Relaxed structures: F-43m InSb(100) on R-3 BaSnF6(11-20)

6 cells of InSb(100) on 4 of BaSnF6(11-20), with [011] along [2-201]; the film is strained by +1.8% and −4.9% in the plane and +1.9% along its normal. The learned potential PET-MAD placed the film on the substrate, for up to three pairs of terminations. DFT then relaxed up to 6 Å on each side of the interface, with the rest of the substrate held and the rest of the film rigid, and the same atoms of each slab alone.

The interface (20 Ba, 120 F, 42 In, 42 Sb and 20 Sn atoms), relaxed in r2SCAN+rVV10:
244
Lattice="-6.1009 6.3382 0 -7.317 -12.6764 0 0 0 53.76" pbc="T T F"
F -6.466 -10.547 6.65
F -7.687 -4.209 6.65
F -2.808 -4.209 6.65
F -4.029 2.129 6.65
F -8.886 -8.813 6.958
F -10.107 -2.475 6.958
F -5.228 -2.475 6.958
F -6.449 3.863 6.958
F -11.154 -7.686 7.636
F -6.275 -7.686 7.636
F -7.496 -1.348 7.636
F -2.616 -1.348 7.636
Sn -5.515 -9.492 8
Sn -6.736 -3.154 8
Sn -1.856 -3.154 8
Sn -3.077 3.184 8
Ba -13.401 -6.351 8.222
Ba -8.521 -6.351 8.222
Ba -9.742 -0.013 8.222
Ba -4.862 -0.013 8.222
F -10.801 -4.927 8.438
F -5.921 -4.927 8.438
F -7.142 1.412 8.438
F -2.262 1.412 8.438
F -7.006 -10.01 9.209
F -8.227 -3.672 9.209
F -3.348 -3.672 9.209
F -4.569 2.666 9.209
F -9.47 -8.64 9.56
F -10.691 -2.301 9.56
F -5.811 -2.301 9.56
F -7.033 4.037 9.56
F -11.916 -7.198 10.32
F -7.036 -7.198 10.32
F -8.257 -0.859 10.32
F -3.377 -0.859 10.32
F -9.408 -5.837 10.741
F -4.528 -5.837 10.741
F -5.749 0.502 10.741
F -0.87 0.502 10.741
F -11.654 -4.544 11.391
F -6.774 -4.544 11.391
F -7.996 1.794 11.391
F -3.116 1.794 11.391
Ba -7.938 -9.507 11.756
Sn -10.977 -6.342 11.837
Sn -6.097 -6.342 11.837
Ba -9.159 -3.169 11.756
Ba -4.279 -3.169 11.756
Sn -7.318 -0.004 11.837
Sn -2.439 -0.004 11.837
Ba -5.5 3.169 11.756
F -10.299 -8.152 12.237
F -5.42 -8.152 12.237
F -6.641 -1.814 12.237
F -1.761 -1.814 12.237
F -12.552 -6.851 12.908
F -7.673 -6.851 12.908
F -8.894 -0.513 12.908
F -4.014 -0.513 12.908
F -10.027 -5.466 13.323
F -5.147 -5.466 13.323
F -6.368 0.872 13.323
F -1.488 0.872 13.323
F -6.439 -10.38 13.98
F -7.66 -4.042 13.98
F -2.781 -4.042 13.98
F -4.002 2.297 13.98
F -8.793 -8.994 14.395
F -10.014 -2.656 14.395
F -5.135 -2.656 14.395
F -6.356 3.682 14.395
F -11.046 -7.694 15.066
F -6.167 -7.694 15.066
F -7.388 -1.356 15.066
F -2.508 -1.356 15.066
Sn -5.488 -9.507 15.482
Ba -8.538 -6.338 15.482
Ba -3.659 -6.338 15.482
Sn -6.709 -3.169 15.482
Sn -1.829 -3.169 15.482
Ba -4.88 0 15.482
Ba 0 0 15.482
Sn -3.05 3.169 15.482
F -10.91 -4.983 15.897
F -6.03 -4.983 15.897
F -7.251 1.355 15.897
F -2.372 1.355 15.897
F -7.062 -10.02 16.568
F -8.283 -3.682 16.568
F -3.403 -3.682 16.568
F -4.625 2.656 16.568
F -9.416 -8.635 16.983
F -10.637 -2.297 16.983
F -5.758 -2.297 16.983
F -6.979 4.042 16.983
F -11.93 -7.211 17.64
F -7.05 -7.211 17.64
F -8.271 -0.873 17.64
F -3.391 -0.873 17.64
F -9.404 -5.825 18.055
F -4.524 -5.825 18.055
F -5.745 0.513 18.055
F -0.866 0.513 18.055
F -11.657 -4.525 18.726
F -6.777 -4.525 18.726
F -7.998 1.814 18.726
F -3.119 1.814 18.726
Sn -10.979 -6.333 19.129
Sn -6.101 -6.332 19.124
Ba -4.262 -3.165 19.14
Sn -7.321 0.008 19.118
Sn -2.44 0.007 19.123
Ba -7.927 -9.502 19.18
Ba -9.144 -3.174 19.159
Ba -5.489 3.181 19.17
F -6.648 -1.791 19.544
F -1.768 -1.79 19.548
F -10.303 -8.132 19.561
F -5.422 -8.13 19.553
F -12.536 -6.829 20.23
F -7.647 -6.842 20.239
F -8.873 -0.51 20.224
F -4.01 -0.479 20.213
F -10.028 -5.493 20.637
F -5.142 -5.49 20.627
F -6.373 0.854 20.628
F -1.503 0.857 20.637
F -2.711 -4.049 21.241
F -7.618 -4.057 21.292
F -6.437 -10.387 21.362
F -3.993 2.321 21.376
F -5.178 -2.658 21.631
F -10.052 -2.667 21.716
F -6.406 3.701 21.708
F -8.829 -8.97 21.774
F -2.62 -1.378 22.441
F -11.171 -7.729 22.474
F -6.226 -7.747 22.502
F -7.41 -1.393 22.497
Ba -9.751 0.005 22.731
Ba -4.92 0.019 22.733
Ba -8.537 -6.327 22.828
Sn -6.66 -3.217 22.806
Sn -1.854 -3.188 22.81
Ba -0.051 -0.004 22.817
Sn -10.366 -9.498 22.895
Sn -11.565 -3.203 22.862
F -10.83 -5 23.249
F -5.967 -5.033 23.223
F -7.217 1.348 23.222
F -2.333 1.368 23.243
F -3.451 -3.817 23.743
F -8.188 -3.778 23.872
F -6.935 -10.136 24.004
F -4.577 2.583 23.992
F -5.604 -2.297 24.193
F -9.508 -8.476 24.341
F -10.569 -2.208 24.273
F -7.055 4.104 24.253
In -4.153 3.543 26.545
In -11.124 -2.77 26.644
In -4.654 -2.72 26.623
Sb -6.921 -7.102 26.847
Sb -9.237 -4.769 26.9
Sb -2.738 -4.739 26.872
Sb -6.523 -0.674 26.922
Sb -2.288 1.542 26.895
Sb -5.999 5.594 26.867
In -8.27 -9.098 28.52
In -7.876 -2.742 28.531
In -7.44 3.6 28.499
In -11.284 -5.929 28.61
In -4.835 -5.907 28.556
In -4.397 0.445 28.602
Sb -6.726 -10.643 30.298
Sb -9.78 -7.551 30.316
Sb -6.334 -4.298 30.297
Sb -9.413 -1.177 30.293
Sb -2.876 -1.197 30.292
Sb -5.928 2.056 30.305
In -8.06 -5.918 31.888
In -11.11 -2.749 31.888
In -4.604 -2.749 31.888
In -7.654 0.42 31.888
In -1.148 0.42 31.888
In -4.199 3.59 31.888
Sb -6.535 -7.502 33.619
Sb -9.586 -4.333 33.619
Sb -3.08 -4.333 33.619
Sb -6.13 -1.164 33.619
Sb -2.674 2.006 33.619
Sb -5.725 5.175 33.619
In -8.262 -9.087 35.213
In -11.313 -5.918 35.213
In -4.807 -5.918 35.213
In -7.857 -2.749 35.213
In -4.401 0.42 35.213
In -7.452 3.59 35.213
Sb -6.738 -10.671 36.944
Sb -9.789 -7.502 36.944
Sb -6.333 -4.333 36.944
Sb -9.383 -1.164 36.944
Sb -2.877 -1.164 36.944
Sb -5.927 2.006 36.944
In -8.06 -5.918 38.538
In -11.11 -2.749 38.538
In -4.604 -2.749 38.538
In -7.654 0.42 38.538
In -1.148 0.42 38.538
In -4.199 3.59 38.538
Sb -6.535 -7.502 40.269
Sb -9.586 -4.333 40.269
Sb -3.08 -4.333 40.269
Sb -6.13 -1.164 40.269
Sb -2.674 2.006 40.269
Sb -5.725 5.175 40.269
In -8.262 -9.087 41.863
In -11.313 -5.918 41.863
In -4.807 -5.918 41.863
In -7.857 -2.749 41.863
In -4.401 0.42 41.863
In -7.452 3.59 41.863
Sb -6.73 -10.686 43.582
Sb -9.795 -7.489 43.582
Sb -6.325 -4.348 43.582
Sb -9.389 -1.151 43.582
Sb -2.883 -1.151 43.582
Sb -5.92 1.991 43.582
In -8.062 -5.914 45.207
In -11.115 -2.744 45.192
In -4.609 -2.744 45.192
In -7.657 0.424 45.207
In -1.151 0.424 45.207
In -4.203 3.594 45.192
In -11.304 -5.909 46.909
In -4.797 -5.909 46.909
In -4.392 0.429 46.909
Sb -6.783 -7.739 46.994
Sb -9.326 -4.073 46.99
Sb -2.82 -4.073 46.99
Sb -6.377 -1.401 46.994
Sb -2.414 2.265 46.99
Sb -5.972 4.938 46.994

The strained slab of F-43m InSb(100) alone (42 In and 42 Sb atoms), relaxed in r2SCAN+rVV10:
84
Lattice="-6.1009 6.3382 0 -7.317 -12.6764 0 0 0 33.6" pbc="T T F"
In -11.11 -2.767 6.614
In -4.604 -2.767 6.616
In -4.198 3.572 6.615
Sb -6.905 -7.121 6.745
Sb -9.215 -4.75 6.746
Sb -6.5 -0.783 6.747
Sb -8.81 1.589 6.747
Sb -2.303 1.589 6.747
Sb -6.094 5.555 6.746
In -8.262 -9.104 8.431
In -11.313 -5.935 8.437
In -4.808 -5.936 8.437
In -7.858 -2.766 8.431
In -4.402 0.403 8.437
In -7.452 3.573 8.431
Sb -6.723 -10.671 10.184
Sb -9.801 -7.535 10.184
Sb -6.317 -4.333 10.184
Sb -9.395 -1.197 10.184
Sb -2.889 -1.196 10.184
Sb -5.912 2.006 10.184
In -8.06 -5.933 11.769
In -11.11 -2.764 11.769
In -4.604 -2.764 11.769
In -7.654 0.405 11.769
In -1.148 0.405 11.769
In -4.198 3.575 11.769
Sb -6.535 -7.517 13.501
Sb -9.586 -4.348 13.501
Sb -3.079 -4.348 13.501
Sb -6.13 -1.179 13.501
Sb -2.674 1.991 13.501
Sb -5.725 5.16 13.501
In -8.262 -9.102 15.095
In -11.313 -5.933 15.095
In -4.807 -5.933 15.095
In -7.857 -2.764 15.095
In -4.401 0.405 15.095
In -7.452 3.575 15.095
Sb -6.738 -10.686 16.826
Sb -9.789 -7.517 16.826
Sb -6.333 -4.348 16.826
Sb -9.383 -1.179 16.826
Sb -2.877 -1.179 16.826
Sb -5.927 1.991 16.826
In -8.06 -5.933 18.42
In -11.11 -2.764 18.42
In -4.604 -2.764 18.42
In -7.654 0.405 18.42
In -1.148 0.405 18.42
In -4.198 3.575 18.42
Sb -6.535 -7.517 20.151
Sb -9.586 -4.348 20.151
Sb -3.079 -4.348 20.151
Sb -6.13 -1.179 20.151
Sb -2.674 1.991 20.151
Sb -5.725 5.16 20.151
In -8.262 -9.102 21.745
In -11.313 -5.933 21.745
In -4.807 -5.933 21.745
In -7.857 -2.764 21.745
In -4.401 0.405 21.745
In -7.452 3.575 21.745
Sb -6.73 -10.701 23.464
Sb -9.795 -7.504 23.464
Sb -6.325 -4.363 23.464
Sb -9.389 -1.166 23.464
Sb -2.883 -1.166 23.464
Sb -5.92 1.976 23.464
In -8.062 -5.929 25.089
In -11.115 -2.759 25.074
In -4.609 -2.759 25.074
In -7.657 0.409 25.089
In -1.151 0.409 25.089
In -4.203 3.579 25.074
In -11.304 -5.924 26.791
In -4.797 -5.924 26.791
In -4.392 0.414 26.791
Sb -6.783 -7.754 26.876
Sb -9.326 -4.088 26.872
Sb -2.82 -4.088 26.872
Sb -6.377 -1.416 26.876
Sb -2.414 2.25 26.872
Sb -5.972 4.923 26.876

The interface (20 Ba, 120 F, 42 In, 42 Sb and 20 Sn atoms), relaxed in r2SCAN+rVV10:
244
Lattice="-6.1009 6.3382 0 -7.317 -12.6764 0 0 0 57.6" pbc="T T F"
F -6.466 -10.547 7.106
F -7.687 -4.209 7.106
F -2.808 -4.209 7.106
F -4.029 2.129 7.106
F -8.886 -8.813 7.414
F -10.107 -2.475 7.414
F -5.228 -2.475 7.414
F -6.449 3.863 7.414
F -11.154 -7.686 8.093
F -6.275 -7.686 8.093
F -7.496 -1.348 8.093
F -2.616 -1.348 8.093
Sn -5.515 -9.492 8.457
Sn -6.736 -3.154 8.457
Sn -1.856 -3.154 8.457
Sn -3.077 3.184 8.457
Ba -13.401 -6.351 8.679
Ba -8.521 -6.351 8.679
Ba -9.742 -0.013 8.679
Ba -4.862 -0.013 8.679
F -10.801 -4.927 8.895
F -5.921 -4.927 8.895
F -7.142 1.412 8.895
F -2.262 1.412 8.895
F -7.006 -10.01 9.665
F -8.227 -3.672 9.665
F -3.348 -3.672 9.665
F -4.569 2.666 9.665
F -9.47 -8.64 10.017
F -10.691 -2.301 10.017
F -5.811 -2.301 10.017
F -7.033 4.037 10.017
F -11.916 -7.198 10.776
F -7.036 -7.198 10.776
F -8.257 -0.859 10.776
F -3.377 -0.859 10.776
F -9.408 -5.837 11.197
F -4.528 -5.837 11.197
F -5.749 0.502 11.197
F -0.87 0.502 11.197
F -11.654 -4.544 11.848
F -6.774 -4.544 11.848
F -7.996 1.794 11.848
F -3.116 1.794 11.848
Ba -7.938 -9.507 12.213
Ba -9.159 -3.169 12.213
Ba -4.279 -3.169 12.213
Ba -5.5 3.169 12.213
Sn -10.977 -6.342 12.293
Sn -6.097 -6.342 12.293
Sn -7.318 -0.004 12.293
Sn -2.439 -0.004 12.293
F -10.299 -8.152 12.693
F -5.42 -8.152 12.693
F -6.641 -1.814 12.693
F -1.761 -1.814 12.693
F -12.552 -6.851 13.365
F -7.673 -6.851 13.365
F -8.894 -0.513 13.365
F -4.014 -0.513 13.365
F -10.027 -5.466 13.78
F -5.147 -5.466 13.78
F -6.368 0.872 13.78
F -1.488 0.872 13.78
F -6.439 -10.38 14.436
F -7.66 -4.042 14.436
F -2.781 -4.042 14.436
F -4.002 2.297 14.436
F -8.793 -8.994 14.851
F -10.014 -2.656 14.851
F -5.135 -2.656 14.851
F -6.356 3.682 14.851
F -11.046 -7.694 15.523
F -6.167 -7.694 15.523
F -7.388 -1.356 15.523
F -2.508 -1.356 15.523
Sn -5.488 -9.507 15.938
Ba -8.538 -6.338 15.938
Ba -3.659 -6.338 15.938
Sn -6.709 -3.169 15.938
Sn -1.829 -3.169 15.938
Ba -4.88 0 15.938
Ba 0 0 15.938
Sn -3.05 3.169 15.938
F -10.91 -4.983 16.353
F -6.03 -4.983 16.353
F -7.251 1.355 16.353
F -2.372 1.355 16.353
F -7.062 -10.02 17.025
F -8.283 -3.682 17.025
F -3.403 -3.682 17.025
F -4.625 2.656 17.025
F -9.416 -8.635 17.44
F -10.637 -2.297 17.44
F -5.758 -2.297 17.44
F -6.979 4.042 17.44
F -11.93 -7.211 18.096
F -7.05 -7.211 18.096
F -8.271 -0.873 18.096
F -3.391 -0.873 18.096
F -9.404 -5.825 18.511
F -4.524 -5.825 18.511
F -5.745 0.513 18.511
F -0.866 0.513 18.511
F -11.657 -4.525 19.183
F -6.777 -4.525 19.183
F -7.998 1.814 19.183
F -3.119 1.814 19.183
Ba -7.943 -9.505 19.613
Sn -10.982 -6.33 19.579
Sn -6.098 -6.333 19.579
Ba -9.142 -3.165 19.64
Ba -4.253 -3.164 19.646
Sn -7.316 0.004 19.582
Sn -2.439 0.004 19.581
Ba -5.491 3.177 19.637
F -10.3 -8.127 20.006
F -5.418 -8.129 20.011
F -6.646 -1.802 20.017
F -1.77 -1.801 20.007
F -12.534 -6.829 20.692
F -7.657 -6.828 20.687
F -8.884 -0.501 20.678
F -3.999 -0.5 20.689
F -9.996 -5.466 21.056
F -5.165 -5.471 21.095
F -6.371 0.838 21.099
F -1.476 0.846 21.076
F -6.48 -10.303 21.757
F -2.739 -4.05 21.84
F -3.985 2.364 21.776
F -7.668 -4.03 21.963
F -8.858 -8.921 22.157
F -5.184 -2.655 22.212
F -10.109 -2.589 22.178
F -6.414 3.663 22.167
F -11.139 -7.705 22.973
F -6.27 -7.69 23.039
F -7.498 -1.436 23.034
F -2.571 -1.427 22.98
Ba -8.597 -6.345 23.191
Ba -3.665 -6.318 23.187
Ba -4.837 0.016 23.227
Sn -10.356 -9.497 23.33
Sn -5.534 -9.514 23.302
Ba -0.05 -0.035 23.256
Sn -6.641 -3.177 23.44
Sn -7.884 3.122 23.388
F -10.838 -4.969 23.514
F -2.277 1.371 23.551
F -7.143 1.309 23.73
F -5.919 -4.985 23.798
F -6.997 -10.218 24.391
F -3.3 -3.855 24.439
F -4.529 2.49 24.388
F -8.096 -3.837 24.639
F -9.371 -8.554 24.734
F -6.869 4.079 24.748
F -10.645 -2.356 24.786
F -5.686 -2.154 24.8
Sb -10.718 -5.682 26.594
Sb -2.428 0.491 26.607
Sb -8.914 -0.608 26.753
In -9.014 -3.439 26.921
In -7.303 -11.684 27.872
In -3.04 -1.513 28.276
In -7.114 0.537 28.545
In -10.182 -7.576 28.632
In -10.323 -1.386 29.189
Sb -8.829 -9.782 29.727
Sb -6.303 -6.062 29.855
Sb -8.685 -3.623 29.919
Sb -2.251 -3.642 29.899
Sb -5.054 -0.475 30.044
Sb -12.385 -6.702 30.127
In -7.412 -8.074 31.537
In -4.178 -5.083 31.517
In -7.094 -1.86 31.545
In -3.466 1.505 31.452
In -10.571 -5.019 31.565
In -6.801 4.367 31.605
Sb -5.96 -9.745 33.275
Sb -9.01 -6.576 33.275
Sb -5.554 -3.407 33.275
Sb -8.605 -0.238 33.275
Sb -2.099 -0.238 33.275
Sb -5.149 2.931 33.275
In -7.687 -11.33 34.869
In -10.737 -8.161 34.869
In -7.281 -4.992 34.869
In -10.332 -1.823 34.869
In -3.825 -1.823 34.869
In -6.876 1.346 34.869
Sb -9.213 -9.745 36.6
Sb -12.263 -6.576 36.6
Sb -5.757 -6.576 36.6
Sb -8.807 -3.407 36.6
Sb -2.301 -3.407 36.6
Sb -5.352 -0.238 36.6
In -7.484 -8.161 38.194
In -10.534 -4.992 38.194
In -4.028 -4.992 38.194
In -7.079 -1.823 38.194
In -3.623 1.346 38.194
In -6.673 4.515 38.194
Sb -5.96 -9.745 39.925
Sb -9.01 -6.576 39.925
Sb -5.554 -3.407 39.925
Sb -8.605 -0.238 39.925
Sb -2.099 -0.238 39.925
Sb -5.149 2.931 39.925
In -7.687 -11.33 41.519
In -10.737 -8.161 41.519
In -7.281 -4.992 41.519
In -10.332 -1.823 41.519
In -3.825 -1.823 41.519
In -6.876 1.346 41.519
Sb -9.213 -9.745 43.251
Sb -12.263 -6.576 43.251
Sb -5.757 -6.576 43.251
Sb -8.807 -3.407 43.251
Sb -2.301 -3.407 43.251
Sb -5.352 -0.238 43.251
In -7.473 -8.147 44.83
In -10.553 -4.998 44.831
In -4.047 -4.998 44.831
In -7.068 -1.809 44.83
In -3.641 1.34 44.831
In -6.662 4.53 44.83
Sb -5.96 -9.74 46.596
Sb -9.008 -6.571 46.58
Sb -5.555 -3.402 46.596
Sb -8.602 -0.233 46.58
Sb -2.096 -0.233 46.58
Sb -5.15 2.936 46.596
In -8.027 -10.959 48.097
In -10.393 -8.52 48.099
In -7.621 -4.621 48.097
In -9.987 -2.182 48.099
In -3.481 -2.182 48.099
In -7.216 1.717 48.097
Sb -9.232 -9.759 50.248
Sb -8.826 -3.421 50.248
Sb -2.32 -3.421 50.248

The strained slab of F-43m InSb(100) alone (42 In and 42 Sb atoms), relaxed in r2SCAN+rVV10:
84
Lattice="-6.1009 6.3382 0 -7.317 -12.6764 0 0 0 38.4" pbc="T T F"
Sb -8.871 -6.796 7.206
Sb -8.443 -0.516 7.224
Sb -2.671 0.32 7.23
In -10.448 -7.66 9.244
In -7.992 -5.232 9.24
In -10.111 -1.214 9.248
In -8.351 -11.585 9.259
In -3.583 -1.245 9.252
In -7.504 1.023 9.255
Sb -12.457 -6.468 10.834
Sb -5.952 -6.346 10.869
Sb -9.091 -3.272 10.908
Sb -2.477 -3.269 10.869
Sb -5.549 -0.127 10.921
Sb -9.382 -9.607 10.964
In -7.619 -8.009 12.501
In -10.767 -4.886 12.51
In -4.207 -4.833 12.509
In -7.279 -1.735 12.498
In -3.826 1.474 12.514
In -6.838 4.629 12.497
Sb -6.144 -9.62 14.238
Sb -9.194 -6.451 14.238
Sb -5.739 -3.281 14.238
Sb -8.789 -0.112 14.238
Sb -2.283 -0.112 14.238
Sb -5.333 3.057 14.238
In -7.871 -11.205 15.832
In -10.921 -8.036 15.832
In -7.465 -4.867 15.832
In -10.516 -1.697 15.832
In -4.01 -1.697 15.832
In -7.06 1.472 15.832
Sb -9.397 -9.62 17.563
Sb -12.447 -6.451 17.563
Sb -5.941 -6.451 17.563
Sb -8.992 -3.281 17.563
Sb -2.485 -3.281 17.563
Sb -5.536 -0.112 17.563
In -7.668 -8.036 19.157
In -10.719 -4.867 19.157
In -4.212 -4.867 19.157
In -7.263 -1.697 19.157
In -3.807 1.472 19.157
In -6.857 4.641 19.157
Sb -6.144 -9.62 20.889
Sb -9.194 -6.451 20.889
Sb -5.739 -3.281 20.889
Sb -8.789 -0.112 20.889
Sb -2.283 -0.112 20.889
Sb -5.333 3.057 20.889
In -7.871 -11.205 22.483
In -10.921 -8.036 22.483
In -7.465 -4.867 22.483
In -10.516 -1.697 22.483
In -4.01 -1.697 22.483
In -7.06 1.472 22.483
Sb -9.397 -9.62 24.214
Sb -12.447 -6.451 24.214
Sb -5.941 -6.451 24.214
Sb -8.992 -3.281 24.214
Sb -2.485 -3.281 24.214
Sb -5.536 -0.112 24.214
In -7.657 -8.021 25.793
In -10.737 -4.873 25.794
In -4.231 -4.873 25.794
In -7.252 -1.683 25.793
In -3.825 1.465 25.794
In -6.847 4.655 25.793
Sb -9.192 -6.445 27.544
Sb -8.786 -0.107 27.544
Sb -2.28 -0.107 27.544
Sb -6.145 -9.614 27.56
Sb -5.739 -3.276 27.56
Sb -5.334 3.062 27.56
In -8.211 -10.833 29.06
In -10.577 -8.394 29.062
In -7.805 -4.495 29.06
In -10.171 -2.056 29.062
In -3.665 -2.056 29.062
In -7.4 1.843 29.06
Sb -9.416 -9.633 31.211
Sb -9.011 -3.295 31.211
Sb -2.504 -3.295 31.211
